Relaxed structures: amorphous Si25Ga15Ag10S50

A learned potential made each cell by melting and quenching, and DFT then relaxed it at 0 K.

A cell of the glass, with its volume free (Ag10Ga14S48Si24), relaxed in r2SCAN+rVV10:
96
Lattice="12.8582 0 0 0 12.8582 0 0 0 12.8582" pbc="T T T"
Si 10.035 6.286 0.117
Si 9.475 1.016 0.421
S 8.07 5.556 0.386
Ag 6.771 7.948 0.692
Ag 11.528 9.544 0.684
Si 2.131 4.549 0.772
S 7.899 12.561 1.01
Ga 4.63 4.809 1.175
Ga 2.612 8.039 1.336
S 8.913 9.149 1.253
S 1.245 2.579 1.368
S 0.069 11.604 1.392
Ga 11.88 3.491 1.567
Ga 5.007 11.013 1.918
S 4.481 0.407 2.125
S 10.427 1.716 2.216
Si 9.714 7.356 2.208
S 5.232 6.801 2.442
S 6.185 3.679 2.515
Si 1.77 6.076 2.508
S 2.969 9.989 2.577
Ga 8.574 10.976 2.587
Ga 11.638 12.655 2.943
Ga 6.56 0.532 3.213
S 11.433 8.112 3.196
Si 6.557 5.542 3.496
S 11.599 4.494 3.623
S 6.546 10.785 3.619
Si 12.641 6.359 3.676
S 2.687 4.547 3.768
S 8.53 6.449 3.797
S 10.15 11.429 4.065
Ag 3.118 0.357 4.279
S 0.305 0.799 4.336
S 0.554 10.209 4.613
Ag 7.892 1.898 4.695
Si 2.614 9.724 4.669
S 2.96 7.808 5.484
Si 3.581 4.621 5.75
Si 5.89 5.261 5.753
Ga 0.75 7.078 5.821
S 3.677 11.162 5.791
S 3.676 2.407 5.868
Si 12.037 0.7 6.106
S 10.056 1.542 6.05
Ag 6.295 10.586 6.206
S 7.014 3.511 6.457
Ag 0.199 4.698 6.492
Ga 7.67 8.547 6.672
Si 0.262 10.308 6.731
S 10.496 4.829 6.925
Si 5.372 2.315 7.163
S 11.594 11.751 7.157
S 6.192 0.358 7.256
S 0.089 2.209 7.338
S 6.245 6.67 7.298
S 12.43 8.381 7.269
Si 10.855 2.878 7.542
Si 2.302 5.415 7.577
Ga 2.294 10.872 7.884
Ag 3.921 7.226 8.166
S 9.477 8.096 8.351
S 5.432 10.375 8.776
S 2.934 12.852 8.816
Si 5.017 12.452 8.936
Ga 2.698 3.517 8.956
Ga 10.926 6.205 8.99
S 4.896 2.933 9.122
S 10.391 2.016 9.426
S 2.306 8.993 9.442
Ag 0.628 6.429 9.521
S 8.656 4.791 9.741
Si 8.734 8.562 10.281
S 1.065 2.89 10.632
Ag 3.15 5.937 10.582
S 6.806 7.769 10.607
S 8.652 10.627 10.596
S 5.957 0.234 10.741
S 0.102 11.213 10.743
Si 9.833 3.454 10.917
Ga 6.418 10.777 10.893
Ga 7.095 5.593 11.205
Si 1.688 9.867 11.269
S 10.404 7.813 11.475
Si 0.912 4.944 11.563
S 5.067 4.712 11.729
S 10.775 0.153 11.877
S 8.393 2.475 12.211
S 3.073 11.192 12.16
Ag 4.077 0.976 12.259
Si 1.715 1.501 12.305
Si 11.486 4.557 12.312
Si 12.836 12.647 12.379
S 4.263 8.024 12.55
S 0.878 8.409 12.635
Si 4.885 10.068 12.578

A cell of the glass, with its volume free (Ag10Ga16S52Si26), relaxed in r2SCAN+rVV10:
104
Lattice="13.3126 0 0 0 13.3126 0 0 0 13.3126" pbc="T T T"
S 8.708 3.599 0.073
Ag 7.927 10.392 0.326
S 10.537 10.121 0.4
S 2.025 1.64 0.53
S 5.201 2.852 0.456
S 6.783 12.562 0.522
Ga 0.818 3.592 0.576
Ag 3.006 7.774 0.877
S 0.497 7.855 1.153
Si 0.24 0.832 1.26
Si 7.161 2.755 1.312
Si 11.087 12.004 1.262
S 11.396 5.697 1.424
S 7.202 8.165 1.396
Ga 4.6 12.578 1.461
S 12.284 2.509 1.554
Si 7.697 0.524 1.944
S 9.83 0.245 2.09
Ga 5.005 8.357 2.211
S 1.58 4.836 2.307
Si 13.226 6.18 2.361
S 6.597 4.134 2.89
S 0.846 12.889 2.896
S 4.542 0.892 3.045
S 4.532 10.671 2.958
Si 12.406 11.681 3.171
Ag 3.233 6.715 3.393
Si 7.863 8.409 3.38
S 12.912 9.643 3.631
Si 6.414 0.302 3.881
S 9.55 7.286 3.931
S 8.329 10.407 3.862
S 6.054 7.645 4.339
Ga 6.284 11.296 4.442
S 12.74 6.401 4.453
S 9.657 3.59 4.551
Si 7.557 3.566 4.688
Ag 2.736 11.159 4.656
S 3.787 3.714 5.02
S 11.521 12.164 5.042
S 0.462 2.698 5.148
Ag 1.667 8.044 5.203
S 7.003 1.566 5.507
Si 0.431 4.857 5.641
Si 2.687 5.526 5.566
Si 12.464 10.323 5.618
S 2.98 0.241 5.905
Ag 9.688 1.286 5.939
Si 2.514 2.335 6.016
Ga 9.658 8.057 6.03
Ga 6.115 9.174 6.042
S 7.071 4.817 6.312
S 1.135 10.211 6.495
Ga 11.989 1.877 6.745
Ga 9.196 4.104 6.852
S 11.322 9.295 7.015
Ag 6.115 11.535 6.958
S 4.066 8.813 7.104
S 10.522 6.052 7.153
S 7.861 8.533 7.369
Si 12.575 5.365 7.628
S 13.152 13.255 7.698
Ga 3.084 6.533 7.751
Ga 2.074 0.384 8.026
S 2.491 2.63 8.097
S 9.665 12.845 8.055
S 12.289 3.477 8.658
Ag 0.7 6.897 8.789
Ga 9.9 3.152 8.983
S 5.183 6.307 9.022
Ag 7.777 6.514 9.004
Ga 1.105 10.106 8.998
Si 4.651 8.463 9.144
Ag 10.423 7.45 9.323
S 2.771 11.877 9.29
S 6.575 11.925 9.31
Si 8.705 11.756 9.637
Si 10.278 0.845 9.729
Si 12.52 0.044 9.769
Si 2.495 8.178 9.849
Si 9.405 9.559 10.087
S 9.277 5.011 10.442
S 6.743 2.827 10.503
Ga 5.911 10.041 10.478
Si 12.961 11.188 10.601
S 0.837 1.058 10.788
S 4.629 0.432 11.147
S 3.381 3.661 11.172
Ga 4.435 5.646 11.17
Si 1.658 12.391 11.186
S 12.121 7.874 11.258
S 9.2 13.118 11.272
S 7.743 9.057 11.411
Si 11.23 9.882 11.585
Si 5.008 2.437 11.708
Si 7.643 4.36 11.673
S 2.691 7.086 11.71
S 0.081 4.564 11.979
S 4.426 10.412 12.23
Ga 11.425 2.654 12.294
S 6.368 5.906 12.333
Si 3.643 12.398 12.541
Ga 12.618 6.479 12.968
S 12.442 12.893 13.188

A cell of the glass, with its volume free (Ag10Ga14S48Si24), relaxed in r2SCAN+rVV10:
96
Lattice="12.8907 0 0 0 12.8907 0 0 0 12.8907" pbc="T T T"
S 3.784 3.704 0.091
S 2.165 0.801 0.733
Si 7.234 2.151 0.684
S 10.739 0.911 0.909
Ga 5.937 6.889 1.265
S 5.211 11.132 1.417
Ga 10.152 11.435 1.398
S 0.454 10.95 1.582
Ga 6.113 0.335 1.948
Si 9.762 4.804 2.022
S 0.33 6.974 1.956
S 7.96 3.523 2.33
Ag 10.777 9.147 2.316
S 4.007 6.432 2.591
S 9.458 6.844 2.849
S 7.989 12.172 3.023
Ag 9.392 1.538 3.202
Si 7.335 6.898 3.171
S 4.449 0.873 3.33
S 1.93 3.533 3.305
S 11.195 3.919 3.278
Ga 0.224 5.185 3.409
S 6.562 8.873 3.577
Si 0.291 11.679 3.644
Ga 1.138 8.171 3.781
S 11.672 0.361 3.95
Ga 4.116 4.554 4.049
S 3.105 9.373 3.979
Si 4.65 7.961 4.084
S 12.395 9.756 4.337
Ga 5.147 2.504 4.748
S 6.938 5.644 4.88
Ag 4.144 11.746 5.019
Si 1.951 12.674 5.035
Si 1.763 2.203 5.069
Si 7.685 12.318 5.097
S 0.825 6.424 5.278
Si 5.126 6.454 5.806
Si 12.049 0.881 6.027
Si 6.986 1.467 5.953
S 12.869 2.828 6.137
S 6.212 11.046 6.119
S 9.435 11.69 6.149
Ag 3.039 5.305 6.349
S 3.346 2.669 6.411
Ag 11.945 7.692 6.389
S 8.855 2.422 6.473
S 0.556 12.336 6.754
S 9.799 6.269 6.878
Si 9.975 0.667 7.076
Si 6.201 12.774 7.493
S 5.725 6.94 7.809
S 11.59 9.521 8.04
Ga 7.995 7.114 8.104
S 2.233 9.49 8.169
S 4.21 12.784 8.22
S 2.008 5.632 8.661
Si 10.645 5.867 8.833
S 8.094 9.2 8.911
Ag 0.805 0.437 9.071
S 11.828 4.209 9.162
Ag 4.241 10.379 9.218
Si 9.382 0.145 9.304
S 7.301 12.488 9.277
Ag 4.335 5.11 9.431
Ga 0.453 10.324 9.436
Ga 2.172 7.688 9.529
Si 11.352 8.034 9.578
S 8.666 5.503 9.728
Ga 4.532 1.329 9.936
S 5.872 3.209 10.006
S 2.418 2.124 10.11
Si 9.509 9.082 10.497
S 9.438 1.941 10.562
Ga 0.474 5.209 10.779
S 0.201 8.348 10.822
Si 10.242 11.357 10.753
Ag 12.006 1.674 10.947
Si 12.507 12.124 10.919
S 5.777 10.065 11.089
S 3.51 7.108 11.327
S 2.663 10.828 11.802
S 5.296 0.486 11.88
Ga 8.702 6.116 11.936
Si 2.188 2.409 12.212
Si 5.767 3.419 12.156
S 8.651 11.846 12.236
S 6.464 5.491 12.3
Si 4.663 11.42 12.338
S 0.328 3.306 12.427
Ga 5.069 8.336 12.398
S 8.794 8.334 12.394
Si 9.076 1.075 12.519
Ag 1.526 6.488 12.762
Si 1.148 12.049 12.753
S 10.296 4.827 12.882

A cell of the glass, with its volume free (Ag10Ga16S52Si26), relaxed in r2SCAN+rVV10:
104
Lattice="13.1501 0 0 0 13.1501 0 0 0 13.1501" pbc="T T T"
Ga 11.33 3.349 0.051
Si 0.463 7.82 0.538
S 2.6 7.995 0.592
S 12.473 9.637 0.562
Ga 7.691 10.968 0.779
Ag 7.218 7.275 0.94
S 9.974 1.656 0.951
Ag 0.113 2.178 1.175
S 5.198 5.802 1.209
Si 5.024 13.062 1.409
S 7.115 13.109 1.392
S 4.42 1.986 1.548
S 2.062 4.659 1.732
Si 3.289 6.432 1.876
S 12.422 6.66 1.939
S 6.343 9.425 1.92
S 0.996 0.037 2.143
S 9.485 10.608 2.165
S 8.558 4.492 2.702
Si 9.823 2.735 2.758
S 4.043 11.862 2.823
Si 0.453 5.167 3.045
Si 12.18 3.231 3.125
Ag 11.152 8.502 3.26
Si 7.973 9.638 3.303
S 1.787 9.303 3.433
Si 4.523 2.263 3.636
Si 1.142 0.744 4.026
Si 2.653 7.389 4.019
S 8.736 7.749 3.956
S 5.101 4.265 4.058
S 9.291 1.331 4.266
Si 7.251 4.422 4.52
S 11.882 10.622 4.482
S 5.934 0.994 4.606
S 2.605 2.267 4.594
Ag 10.45 4.879 4.633
Ga 5.362 11.692 4.612
S 12.601 1.848 4.757
S 1.193 6.04 4.869
S 7.327 10.706 5.024
Si 0.734 10.204 5.051
Si 7.621 2.236 5.229
S 4.339 7.698 5.297
S 1.498 12.24 5.544
Ga 10.589 7.465 5.757
Ag 7.647 6.254 6.075
Ag 4.757 5.39 6.344
Ga 3.804 12.026 6.379
Ga 11.272 11.101 6.748
S 0.968 9.123 6.826
Ag 2.42 3.446 6.899
Ga 11.131 4.198 6.932
S 9.753 12.818 6.888
S 7.656 2.152 7.341
S 9.568 9.452 7.347
S 4.119 0.839 7.479
Ga 3.913 8.26 7.51
Ga 10.048 2 7.632
S 0.202 4.448 7.808
S 13.115 1.11 7.922
S 6.254 8.246 7.902
S 3.692 10.488 8.136
Ga 8.391 11.413 8.067
Ag 6.448 13.146 8.071
Ga 0.021 10.82 8.154
S 4.377 4.151 8.411
Ga 6.002 10.524 8.445
S 8.031 5.407 8.479
Si 10.155 5.835 8.543
S 2.395 7.092 8.689
Si 0.232 2.817 9.174
Si 0.921 12.777 9.183
Ga 10.211 8.208 9.26
Ga 3.265 0.223 9.501
Si 3.49 5.592 9.678
Ga 6.92 6.966 9.805
S 11.897 9.777 9.901
S 9.975 1.7 10.059
Si 11.031 12.673 10.096
S 8.946 11.715 10.345
Si 2.169 2.562 10.516
S 10.93 5.096 10.542
S 6.55 0.811 10.721
Ag 4.61 2.376 10.73
Si 11.578 2.991 10.748
S 5.787 10.405 10.807
S 4.969 6.538 10.943
Si 4.999 12.575 10.994
S 2.128 4.694 11.133
Si 8.569 8.18 11.054
Si 0.492 12.769 11.443
S 0.254 7.392 11.604
Si 7.834 10.344 11.612
S 1.581 10.857 11.602
Si 13.074 9.487 11.652
S 7.775 4.213 11.983
S 11.676 12.622 12.224
S 1.442 1.409 12.3
Ga 5.23 4.398 12.281
Si 9.64 5.074 12.414
Ag 7.822 1.783 12.733
S 9.401 7.225 12.866
S 4.066 12.239 12.874

A cell of the glass, with its volume free (Ag10Ga14S48Si24), relaxed in r2SCAN+rVV10:
96
Lattice="12.8676 0 0 0 12.8676 0 0 0 12.8676" pbc="T T T"
Si 3.68 3.433 0.357
S 6.612 5.483 0.407
Ga 12.126 6.53 0.479
Si 5.229 1.714 0.696
S 11.706 4.155 0.71
Ga 5.888 9.297 0.696
S 7.58 10.919 0.786
S 1.377 0.69 0.852
S 11.067 11.975 0.948
Si 10.199 7.856 1.072
S 4.28 11.075 1.22
Si 0.331 11.765 1.269
Si 9.719 4.436 1.406
S 8.74 1.286 1.542
Ga 9.724 10.144 1.75
S 1.037 6.138 1.853
Ga 4.601 7.6 1.877
Ag 2.064 3.732 2.216
S 9.305 6.366 2.48
S 5.51 1.283 2.824
S 2.586 8.905 2.821
Si 9.373 2.756 2.969
Ag 4.724 3.88 2.976
Ga 4.222 12.235 3.192
Ga 10.959 12.48 3.264
Si 1.111 7.405 3.516
S 0.322 11.664 3.48
Ag 7.532 12.662 3.51
S 5.232 6.294 3.722
S 11.025 1.755 3.87
S 9.38 10.969 3.876
S 12.154 8.389 3.997
Ga 2.212 0.247 4.132
S 7.856 3.466 4.26
Ga 10.81 6.579 4.294
S 1.639 2.475 4.426
S 5.286 10.579 4.435
S 11.928 4.649 4.476
Si 3.609 9.337 4.711
S 1.937 6.266 5.127
Si 3.915 7.101 5.236
S 8.984 6.76 5.745
S 4.766 3.512 5.785
S 6.732 0.704 6.078
Ga 8.857 4.312 6.119
S 2.196 9.946 6.117
Si 2.911 2.539 6.188
Si 11.202 4.265 6.445
S 2.934 0.401 6.481
S 7.24 9.677 6.891
Si 6.104 2.422 7.13
S 11.943 2.409 7.14
S 4.451 7.012 7.32
S 10.726 9.143 7.412
S 12.723 11.997 7.369
Ga 5.083 12.658 7.395
Si 10.047 7.137 7.596
S 11.846 5.968 7.673
S 9.319 12.318 7.733
S 2.137 3.675 7.793
S 7.454 3.879 7.858
Ga 3.56 9.285 7.859
Si 8.969 10.234 8.014
Si 5.655 10.471 8.16
Si 11.176 12.641 8.747
S 5.184 1.606 8.867
Ga 3.096 5.65 8.941
S 8.647 6.572 9.041
Ag 1.021 7.157 9.118
Si 11.154 2.128 9.155
Si 0.702 11.304 9.195
S 1.818 9.471 9.474
Ag 0.871 2.214 9.603
S 2.098 12.812 9.785
Ag 9.17 3.546 9.931
S 5.117 5.176 10.132
S 8.755 9.838 10.06
Si 6.666 10.262 10.28
S 11.784 11.372 10.382
Ag 3.604 2.947 10.53
Ag 1.172 4.887 10.602
Ga 9.723 6.155 11.006
S 12.023 6.543 11.045
S 8.007 0.76 11.225
Ag 11.698 3.326 11.204
S 5.481 8.87 11.323
Si 6.815 11.954 11.803
Ga 2.373 12.239 11.991
Si 4.723 5.249 12.236
Ag 1.412 2.79 12.307
S 8.874 7.813 12.334
Si 8.255 4.345 12.406
Si 4.682 12.548 12.572
Si 7.49 2.111 12.836
S 3.51 6.875 12.837
S 1.158 10.381 12.803

A cell of the glass, with its volume free (Ag10Ga16S52Si26), relaxed in r2SCAN+rVV10:
104
Lattice="13.1934 0 0 0 13.1934 0 0 0 13.1934" pbc="T T T"
S 2.633 3.321 0.12
S 5.087 6.034 0.129
Ga 10.801 5.16 0.252
Si 3.069 5.416 0.296
S 8.429 5.666 0.277
Ga 6.528 4.396 0.397
S 8.975 1.976 0.642
S 5.958 2.282 0.736
Si 7.904 11.019 0.672
S 11.518 7.176 1.046
Ag 0.718 0.577 1.091
S 12.057 3.485 1.089
Si 3.976 2.36 1.466
Ag 2.19 8.881 1.494
S 9.081 9.405 1.536
S 3.221 0.407 1.818
Ga 4.807 11.776 1.791
Si 10.682 2.124 1.951
S 2.355 6.343 2.022
Ag 11.375 10.485 2.017
S 7.049 12.256 2.133
S 11.524 0.146 2.219
Si 12.351 7.183 3.029
S 0.067 9.113 3.004
S 3.988 10.059 3.082
S 4.159 3.351 3.351
Si 8.075 9.117 3.414
Ga 0.763 5.501 3.644
S 0.667 3.186 3.69
S 5.313 6.495 3.727
Ga 5.748 8.751 3.82
S 7.609 3.553 3.91
S 8.74 7.044 3.92
Ga 9.838 3.057 3.986
S 0.998 12.471 4.078
Ga 11.833 12.892 4.453
Ag 6.01 1.788 4.584
Si 2.492 2.744 4.57
Si 10.74 6.752 4.757
Ga 7.019 5.582 4.897
Ag 2.177 10.249 4.914
S 10.943 10.772 4.979
S 11.01 4.672 5.067
Si 2.354 0.49 5.249
Si 8.815 10.568 5.162
Ag 3.363 6.449 5.287
S 10.443 1.224 5.432
S 4.47 13.156 5.38
S 7.797 12.392 5.476
Ag 12.955 9.021 5.753
Ga 0.864 6.465 5.928
Si 5.998 9.371 6.141
S 3.268 3.788 6.301
Si 2.101 8.384 6.496
Ga 5.901 11.673 6.646
S 10.914 7.465 6.823
S 8.073 9.417 6.945
S 4.786 7.999 7.221
Si 1.296 0.328 7.322
Ag 4.675 1.872 7.319
Si 7.248 5.543 7.301
S 0.072 11.844 7.31
S 13.186 2.103 7.383
Ga 10.887 1.521 7.644
Ag 12.357 5.37 7.585
S 7.199 1.893 7.848
Ga 1.683 4.695 7.845
Ga 8.823 7.274 7.812
S 10.248 3.627 8.331
Si 8.117 3.748 8.504
Si 5.54 6.508 8.567
Si 2.156 8.631 8.817
S 2.619 0.885 8.933
S 6.218 12.039 8.874
S 3.101 10.563 8.995
Si 1.317 2.649 9.109
S 3.783 5.282 9.083
Si 7.709 0.264 9.247
S 10.34 10.993 9.154
Si 10.064 13.059 9.153
S 0.053 8.733 9.306
Ga 12.631 10.98 9.365
S 8.901 7.776 10.037
Si 3.32 7.065 10.278
Ag 11.538 7.379 10.41
S 5.437 7.554 10.444
S 7.373 4.149 10.451
S 10.812 1.01 10.964
S 0.405 2.737 10.985
Si 2.684 11.241 10.978
Ga 8.839 5.75 11.105
S 11.013 5.067 11.197
S 7.311 0.768 11.296
Si 0.456 11.878 11.289
S 4.155 12.674 11.522
S 2.01 6.401 11.841
Si 13.069 0.875 11.976
Si 9.172 0.569 12.294
Ga 11.776 9.063 12.335
S 3.252 9.614 12.332
S 6.685 10.117 12.371
Si 4.804 11.054 12.762
S 9.632 11.792 12.856
S 0.036 10.82 13.139
